Relaxed structures: amorphous Hf93Ge7 oxide

A learned potential made each cell by melting and quenching, and DFT then relaxed it at 0 K.

A cell of the glass, with its volume free (Ge2Hf31O66), relaxed in r2SCAN+rVV10:
99
Lattice="10.6867 0 0 0 10.6867 0 0 0 10.6867" pbc="T T T"
O 7.023 5.598 0.073
O 3.536 3.188 0.352
Hf 5.241 4.409 0.359
O 3.126 5.695 0.379
Hf 6.156 7.583 0.473
Hf 0.05 7.666 0.609
Ge 1.612 10.494 0.565
O 8.779 3.118 0.749
O 10.675 9.813 0.894
Hf 8.777 5.147 0.975
Hf 7.002 1.762 1.415
O 4.53 8.743 1.356
Hf 2.014 4.226 1.48
O 0.703 2.523 1.595
O 5.247 6.145 1.606
O 8.595 0.347 1.735
O 9.076 7.248 1.707
O 1.527 7.721 1.825
Hf 3.401 7.158 1.883
O 2.307 0.17 2.095
O 0.093 5.047 2.14
O 6.87 8.58 2.131
O 5.933 3.468 2.198
O 5.469 0.678 2.374
O 3.112 2.839 2.855
O 8.241 5.169 2.937
O 2.831 5.485 2.996
Hf 1.489 1.7 3.21
Hf 5.286 9.357 3.201
O 7.729 2.049 3.406
Hf 7.945 7.366 3.472
Hf 8.967 0.312 3.739
O 3.928 7.806 3.805
Hf 4.552 1.751 3.873
O 9.25 8.993 3.895
Hf 6.955 3.899 3.974
Hf 10.172 4.937 4.119
O 0.142 0.572 4.252
O 0.716 3.334 4.377
O 6.526 5.971 4.575
O 6.58 8.52 4.58
O 5.317 0 4.832
O 2.809 1.167 4.809
O 0.95 6.333 4.847
Hf 2.917 6.254 4.823
O 9.206 6.575 4.822
O 5.398 3.104 5.089
O 8.578 3.838 5.166
O 1.561 8.932 5.38
O 3.013 4.281 5.482
Hf 10.402 8.078 5.482
O 8.223 0.39 5.65
Hf 1.575 0.113 6.029
Hf 6.794 9.693 6.208
Ge 6.108 6.349 6.256
Hf 1.33 3.549 6.359
O 4.362 6.118 6.407
O 8.588 8.553 6.379
O 10.391 4.665 6.598
O 0.333 1.745 6.7
O 6.473 4.719 6.942
Hf 4.456 3.905 6.954
O 10.624 9.913 7.069
Hf 8.443 4.06 7.189
O 6.486 7.712 7.28
Hf 9.322 0.811 7.421
O 10.622 7.308 7.435
O 2.682 2.746 7.607
O 7.782 2.185 7.722
O 5.46 10.245 7.654
O 2.488 10.397 7.75
O 1.968 5.193 7.772
O 2.929 7.926 7.866
O 4.996 2.288 7.997
O 8.585 5.866 8.044
Hf 8.528 7.826 8.222
O 7.893 10.22 8.199
Hf 1.127 8.75 8.355
Hf 0.104 5.447 8.617
O 9.798 3.578 8.749
Hf 4.047 9.427 8.801
Hf 6.358 1.126 8.851
O 4.511 4.703 8.966
Hf 3.185 6.257 9.042
Hf 3.323 2.096 9.403
O 9.65 0.899 9.501
O 10.028 8.74 9.486
O 1.301 6.975 9.641
O 4.726 7.654 9.671
O 4.384 0.475 9.808
O 7.629 8.372 10.037
O 1.552 1.249 10.15
O 2.257 9.317 10.113
O 1.047 4.151 10.252
O 9.791 6.108 10.274
Hf 10.476 2.566 10.41
O 6.211 2.717 10.375
O 6.962 0.324 10.602
Hf 8.756 10.09 10.562

A cell of the glass, with its volume free (Ge3Hf31O68), relaxed in r2SCAN+rVV10:
102
Lattice="11.0207 0 0 0 11.0207 0 0 0 11.0207" pbc="T T T"
O 5.044 3.453 0.052
Hf 0.271 4.06 0.1
O 3.601 6.25 0.181
O 5.802 9.941 0.246
O 3.392 8.802 0.407
O 2.278 3.526 0.517
O 2.126 0.418 0.647
O 6.337 7.207 0.63
Hf 7.593 8.957 0.591
Hf 7.979 5.963 0.66
Hf 1.922 7.395 0.711
Hf 4.021 10.791 0.799
O 0.028 8.465 1.011
O 7.173 4.102 1.086
O 9.717 4.869 1.131
O 1.241 5.591 1.312
O 5.058 1.217 1.789
O 8.473 7.551 1.952
O 0.374 3.049 2.066
Hf 5.698 3.105 2.066
O 4.072 4.524 2.163
O 7.455 9.942 2.382
O 1.926 8.423 2.545
O 0.013 10.764 2.547
Hf 2.098 4.12 2.631
Ge 0.299 9.073 2.657
O 4.316 10.04 2.812
O 7.089 1.908 3.091
Hf 9.947 4.191 3.07
O 2.515 2.114 3.228
Hf 0.644 1.414 3.271
Hf 5.999 0.132 3.407
O 5.174 7.431 3.739
Hf 8.264 8.496 3.668
O 8.23 4.504 3.838
O 0.524 4.983 3.842
Hf 4.514 5.572 3.942
O 9.929 2.324 3.998
O 5.696 3.867 4.036
Hf 3.431 8.593 4.014
O 10.29 8.58 4
O 2.747 6.609 4.137
O 2.919 4.145 4.575
O 7.617 6.976 4.63
O 4.877 1.184 4.719
Hf 7.405 3.012 4.781
O 6.789 9.624 4.777
O 1.851 9.554 4.91
O 1.003 1.389 5.263
Hf 3.198 2.065 5.312
O 7.954 1.109 5.473
Hf 1.615 5.461 5.593
O 4.825 5.871 5.845
Hf 6.165 7.511 5.824
O 4.363 8.719 5.887
Hf 10.025 1.496 5.968
O 0.427 7.076 6.123
O 9.854 10.488 6.092
Hf 0.366 9.078 6.168
O 8.766 3.313 6.333
Hf 7.611 10.45 6.528
O 0.441 4.162 6.576
O 3.781 3.322 6.768
O 7.686 8.459 6.921
O 3.266 0.836 7.014
Hf 3.603 9.893 7.314
O 5.785 10.787 7.339
O 2.402 5.969 7.379
O 6.633 6.196 7.382
O 1.756 9.185 7.57
Hf 4.636 5.167 7.716
Hf 9.935 3.937 7.841
O 10.257 1.785 7.917
O 9.585 5.913 7.881
Hf 0.604 6.595 8.196
O 10.243 8.336 8.186
O 5.756 3.466 8.411
O 8.154 10.977 8.381
Hf 3.805 2.235 8.533
Hf 8.059 7.131 8.459
O 4.601 6.717 8.863
O 4.391 9.451 9.037
O 1.978 1.926 9.163
O 3.4 4.215 9.18
O 0.346 4.839 9.33
Hf 6.21 10.738 9.326
O 8.912 3.215 9.538
O 6.848 8.661 9.503
Hf 9.234 1.109 9.639
O 0.118 10.797 9.642
O 7.473 5.465 9.806
O 4.54 0.863 9.886
O 1.055 7.564 9.926
Hf 6.914 3.458 10.016
Hf 10.438 8.943 10.089
O 7.229 1.424 10.224
Ge 1.178 0.996 10.345
Hf 4.905 7.897 10.334
O 8.924 7.51 10.458
O 10.826 2.041 10.815
O 8.936 10.239 10.799
Ge 3.624 4.499 10.9

A cell of the glass, with its volume free (Ge2Hf31O66), relaxed in r2SCAN+rVV10:
99
Lattice="10.524 0 0 0 10.524 0 0 0 10.524" pbc="T T T"
O 8.179 9.052 0.182
Hf 9.024 2.557 0.348
Hf 1.4 4.84 0.359
Hf 6.205 8.344 0.633
Hf 6.413 1.082 0.932
Hf 3.379 10.153 0.853
O 1.777 8.652 1.11
O 1.764 1.007 1.163
O 7.158 2.92 1.291
O 0.218 6.267 1.356
O 4.493 1.279 1.544
Hf 8.662 5.971 1.745
O 4.485 8.624 1.742
O 8.587 1.143 1.928
O 9.607 3.869 1.935
O 6.702 6.803 1.853
O 1.887 4.106 2.087
O 6.667 9.873 2.074
Hf 8.662 9.648 2.176
O 4.74 4.168 2.381
Hf 0.785 7.668 2.715
O 0.106 9.643 2.753
O 7.545 4.786 2.923
O 9.134 7.637 2.914
Hf 1.183 0.749 3.04
Hf 4.295 2.485 3.166
O 2.927 10.295 3.156
Hf 8.068 2.818 3.289
Hf 5.739 5.57 3.319
O 2.627 7.286 3.382
O 6.259 1.695 3.516
Hf 0.623 3.911 3.578
Hf 3.991 8.709 3.726
O 10.158 1.987 3.758
O 2.315 2.285 3.86
O 0.7 5.854 4.033
O 5.397 7.331 4.232
O 8.37 9.966 4.235
O 9.218 4.06 4.645
O 3.755 5.248 4.746
O 6.315 4.621 5.04
O 5.207 9.714 5.036
O 0.583 8.25 5.12
Hf 6.77 0.391 5.234
O 4.377 2.557 5.224
Hf 2.203 6.415 5.294
O 7.783 6.866 5.329
O 7.958 2.048 5.406
Hf 9.046 8.38 5.354
O 0.951 0.567 5.536
O 1.053 3.485 5.616
O 3.098 8.194 5.715
Hf 9.949 2.031 5.926
Hf 2.575 1.915 6.052
Hf 8.127 4.955 6.084
Hf 5.918 7.943 6.092
Hf 4.698 4.365 6.329
O 7.417 9.236 6.373
O 10.136 5.874 6.731
Hf 1.533 9.322 6.727
O 3.128 0.152 6.914
O 5.121 6.279 7.017
O 2.565 5.3 7.099
O 6.12 0.912 7.172
O 9.263 3.492 7.248
O 6.607 3.982 7.384
O 9.711 8.614 7.352
O 9.063 0.882 7.481
O 3.818 2.836 7.525
Hf 0.739 4.357 7.586
O 1.188 2.314 7.663
O 4.959 8.673 7.744
O 7.782 6.276 7.789
Hf 7.502 2.197 8.047
O 1.912 7.762 8.029
Hf 4.657 0.035 8.347
Hf 9.591 6.861 8.53
O 0.888 10.327 8.496
Hf 3.943 6.947 8.58
O 4.738 4.812 9.128
O 0.392 5.556 9.149
Hf 9.403 10.075 9.067
Ge 4.176 3.129 9.247
Hf 6.786 5.271 9.168
O 5.589 2.122 9.491
O 7.966 3.633 9.499
O 3.277 0.894 9.592
Hf 1.362 1.546 9.62
O 7.808 1.04 9.745
O 5.676 7.024 9.717
O 3.329 8.865 9.676
O 10.438 8.249 9.812
Ge 1.705 8.044 9.925
O 2.621 3.38 9.965
O 0.232 3.281 10.058
O 2.579 6.411 10.175
O 5.452 10.087 10.242
O 8.355 6.14 10.283
O 10.141 0.831 10.396

A cell of the glass, with its volume free (Ge2Hf31O66), relaxed in r2SCAN+rVV10:
99
Lattice="10.7456 0 0 0 10.7456 0 0 0 10.7456" pbc="T T T"
Hf 0.263 1.289 0.095
O 1.74 2.753 0.263
O 0.758 7.962 0.303
O 6.25 8.004 0.407
O 8.706 8.159 0.609
O 6.77 10.516 0.575
O 9.291 2.26 0.866
O 9.966 10.516 1.033
Hf 7.526 3.601 1.066
Hf 3.521 1.911 1.206
O 4.912 3.35 1.171
O 4.457 6.197 1.373
Hf 2.428 7.139 1.445
O 8.918 4.965 1.564
O 0.899 5.483 1.599
Hf 7.652 6.681 1.594
O 3.677 8.799 1.566
Hf 10.25 8.676 1.932
Hf 5.668 9.303 1.968
O 1.898 0.765 2.129
O 7.102 2.081 2.255
O 4.573 0.495 2.402
Hf 8.75 0.835 2.351
O 6.656 4.89 2.629
Hf 4.529 4.675 2.705
O 1.376 8.468 2.66
O 9.289 7.095 2.83
O 2.982 3.255 2.93
O 6.548 7.701 2.956
Hf 10.177 5.283 3.108
O 2.881 6.013 3.154
O 10.364 1.699 3.34
Hf 2.835 9.792 3.271
O 7.015 10.293 3.287
O 9.488 9.885 3.452
Hf 5.936 1.252 3.745
Hf 1.645 2.004 3.776
O 4.59 9.059 3.949
O 0.642 3.832 4.066
O 5.341 3.156 4.221
O 8.087 1.401 4.433
O 8.787 4.172 4.388
O 5.037 5.746 4.458
O 0.445 6.389 4.54
O 2.998 0.705 4.591
Hf 2.078 5.186 4.722
Hf 6.813 4.672 4.758
Hf 5.629 7.637 4.929
O 1.91 9.098 5.03
Hf 9.725 2.468 5.119
Hf 8.346 10.1 5.122
O 7.353 6.466 5.453
O 5.631 0.923 5.664
O 0.871 1.582 5.717
O 2.846 3.605 5.863
O 9.508 8.617 5.85
O 6.931 8.935 6.001
O 2.327 6.402 6.235
Hf 0.681 7.808 6.165
Hf 4.663 2.456 6.336
Hf 2.332 10.568 6.422
O 9.186 0.794 6.519
O 6.08 3.983 6.502
O 10.611 3.731 6.566
O 4.755 7.31 6.767
O 10.034 6.482 7.066
Hf 8.197 7.455 7.061
O 3.878 9.705 7.14
Hf 1.541 2.848 7.333
O 0.812 9.629 7.315
O 3.025 1.547 7.384
O 8.37 3.054 7.818
Ge 5.095 8.707 7.928
Hf 9.66 4.775 7.992
O 7.837 5.553 7.995
Ge 9.09 1.46 8.148
Hf 3.085 6.313 8.091
O 5.468 2.284 8.182
O 1.424 7.437 8.254
Hf 6.499 4.08 8.52
O 1.925 4.491 8.458
O 6.713 7.805 8.537
O 9.22 8.612 8.715
O 5.971 10.064 8.748
O 10.701 2.002 8.793
O 4.801 5.18 8.77
O 4.104 7.852 9.183
Hf 0.429 8.85 9.249
O 8.252 0.447 9.276
Hf 5.972 1.047 9.737
O 10.235 4.857 9.838
Hf 7.62 9.152 9.882
O 1.103 10.585 9.889
O 6.983 2.818 10.07
O 2.73 6.098 10.338
Hf 5.146 6.484 10.323
O 4.16 0.987 10.397
Hf 1.284 4.678 10.523
O 6.85 5.397 10.697

A cell of the glass, with its volume free (Ge3Hf31O68), relaxed in r2SCAN+rVV10:
102
Lattice="10.7961 0 0 0 10.7961 0 0 0 10.7961" pbc="T T T"
Hf 10.456 9.444 0.128
O 1.632 8.745 0.182
O 2.306 6.04 0.339
O 9.849 5.155 0.383
O 4.511 1.277 0.673
O 4.588 7.672 0.666
O 6.552 10.428 0.935
O 8.722 2.651 1.025
O 5.019 4.216 0.978
Hf 8.655 6.776 0.974
Hf 2.569 0.659 1.418
O 1.734 2.553 1.523
Hf 5.653 6.206 1.536
O 9.155 8.721 1.499
Hf 10.574 3.383 1.63
Hf 2.702 4.389 1.559
O 7.484 5.139 1.571
Hf 2.775 7.899 1.594
Hf 6.899 3.256 1.673
O 0.623 10.661 1.668
O 3.617 9.736 1.901
Hf 5.389 0.133 2.38
O 0.935 4.879 2.381
O 3.66 6.161 2.49
O 7.039 7.392 2.497
O 9.453 6.458 2.941
O 6.51 1.817 3.037
O 8.645 0.117 3.092
O 3.713 1.104 3.102
O 10.286 2.144 3.178
Hf 8.249 8.942 3.3
O 3.437 3.639 3.389
O 5.798 5.2 3.42
O 1.826 7.995 3.418
O 8.262 3.812 3.523
Hf 10.664 0.071 3.565
Hf 7.688 5.743 3.872
O 6.371 9.886 3.873
O 10.196 8.923 3.985
Hf 8.38 1.915 4.131
Hf 0.299 6.736 4.167
Hf 3.92 5.385 4.346
O 1.675 0.329 4.584
Hf 3.465 2.155 4.736
O 1.908 5.537 4.802
O 7.963 7.61 4.842
O 4.071 9.119 4.924
O 9.665 0.856 5.268
Hf 2.128 9.271 5.343
Ge 5.512 9.888 5.443
O 1.781 2.747 5.558
O 10.147 5.475 5.558
O 4.756 6.537 5.649
O 4.998 0.826 5.715
O 4.69 3.518 5.827
O 7.192 5.438 5.919
O 0.894 7.698 5.945
O 7.611 2.58 5.989
Hf 1.139 4.486 6.386
O 10.303 3.204 6.475
O 0.443 10.037 6.477
Hf 0.339 1.31 6.598
O 6.757 9.459 6.588
Hf 8.659 4.25 6.813
Hf 7.603 7.424 6.762
Hf 5.917 2.152 7.039
O 3.003 5.096 7.243
Hf 5.053 5.364 7.206
O 2.786 9.664 7.214
Ge 0.18 8.516 7.437
O 9.173 8.63 7.357
O 8.782 6.124 7.803
O 6.012 7.044 7.915
O 1.655 2.058 7.965
O 9.717 1.147 8.07
O 6.19 3.862 8.085
Hf 8.492 10.307 8.327
O 7.188 1.105 8.425
O 0.794 7.098 8.426
O 0.827 4.677 8.532
O 4.709 1.786 8.693
O 8.934 3.861 8.796
O 0.337 9.609 8.939
O 3.424 7.685 8.98
Hf 2.496 5.898 9.115
Hf 2.535 9.528 9.13
O 4.531 5.375 9.287
Hf 10.088 5.748 9.264
O 6.914 9.426 9.276
Hf 5.476 7.99 9.627
Ge 1.618 2.285 9.652
O 4.435 9.86 9.707
Hf 8.836 2.151 9.8
Hf 4.935 3.449 9.825
Hf 5.851 0.413 10.037
O 9.074 0.026 10.229
O 2.145 0.649 10.194
O 2.807 3.555 10.171
O 9.705 7.587 10.187
O 0.03 2.556 10.419
O 6.688 2.498 10.511
O 6.857 6.861 10.678

A cell of the glass, with its volume free (Ge2Hf31O66), relaxed in r2SCAN+rVV10:
99
Lattice="10.8705 0 0 0 10.8705 0 0 0 10.8705" pbc="T T T"
O 8.595 10.569 0.002
O 0.894 3.756 0.367
O 1.178 6.491 0.421
O 5.533 6.157 0.46
O 3.773 8.353 0.613
Hf 1.687 8.459 0.725
O 10.502 8.56 0.789
O 6.231 3.823 1.034
Hf 4.298 4.369 1.035
O 6.403 1.078 1.106
Ge 5.456 7.842 1.07
Hf 7.859 5.116 1.224
O 9.876 5.596 1.277
O 6.527 9.254 1.375
Hf 10.075 10.521 1.356
O 10.198 1.675 1.715
O 1.266 10.241 1.725
O 4.003 2.621 1.976
O 3.047 5.5 2.112
O 7.607 6.786 2.218
Hf 6.475 2.407 2.539
Hf 0.689 5.761 2.519
O 8.228 3.785 2.711
O 2.05 7.947 2.667
O 5.242 7.67 2.871
O 9.18 9.526 2.998
Hf 7.363 8.497 3.172
O 3.898 10.798 3.292
O 8.04 1.447 3.429
Hf 9.755 2.689 3.363
O 0.359 4.057 3.516
O 5.406 4.123 3.521
Hf 2.144 9.92 3.499
Hf 3.511 6.8 3.558
O 10.505 7.063 3.59
Hf 3.6 2.023 3.819
O 1.711 1.056 4.087
O 6.759 10.122 4.248
O 5.555 1.59 4.347
O 1.88 5.996 4.449
Hf 10.038 8.57 4.707
O 3.426 8.686 4.745
O 2.964 3.456 4.958
O 8.108 7.858 5.034
O 0.777 9.77 5.003
Hf 4.927 10.261 4.982
Ge 5.71 4.729 5.114
O 9.708 1.915 5.25
O 7.362 5.231 5.271
O 4.532 6.114 5.258
Hf 7.723 0.997 5.355
Hf 1.51 4.493 5.704
O 5.663 8.528 5.938
O 10.326 4.751 6.043
O 8.828 10.275 6.036
O 3.425 0.583 6.061
Hf 1.394 0.661 6.094
Hf 8.723 6.005 6.44
O 0.929 2.512 6.532
O 5.264 3.866 6.549
Hf 3.947 7.619 6.535
O 10.109 7.621 6.533
O 6.143 0.117 6.582
O 7.793 2.387 6.841
Hf 7.373 9.088 6.78
O 2.05 7.486 6.889
Hf 9.839 3.03 7.067
O 2.352 4.798 7.594
O 3.969 9.48 7.586
O 0.416 10.359 7.618
O 7.46 7.174 7.654
O 8.548 4.569 7.88
Hf 0.601 8.25 7.927
Hf 4.721 0.604 8.011
Hf 4.129 4.036 8.155
O 3.635 2.19 8.323
O 4.529 6.863 8.372
O 7.595 9.993 8.593
O 9.271 1.765 8.73
O 0.158 3.526 8.828
Hf 7.47 3.033 8.884
O 0.217 6.377 8.936
Hf 9.567 10.587 8.956
O 6.284 1.436 9.121
O 5.99 4.48 9.085
Hf 6.449 6.461 9.249
O 9.864 8.595 9.194
Hf 3.984 8.668 9.412
O 1.958 8.638 9.575
Hf 1.4 4.859 9.652
O 4.597 10.536 9.819
O 3.401 4.501 10.1
O 5.956 8.308 10.056
O 8.123 6.278 10.322
O 0 0.473 10.376
Hf 10.385 2.495 10.534
Hf 10 6.977 10.546
O 8.563 3.416 10.6
Hf 6.587 10.617 10.584
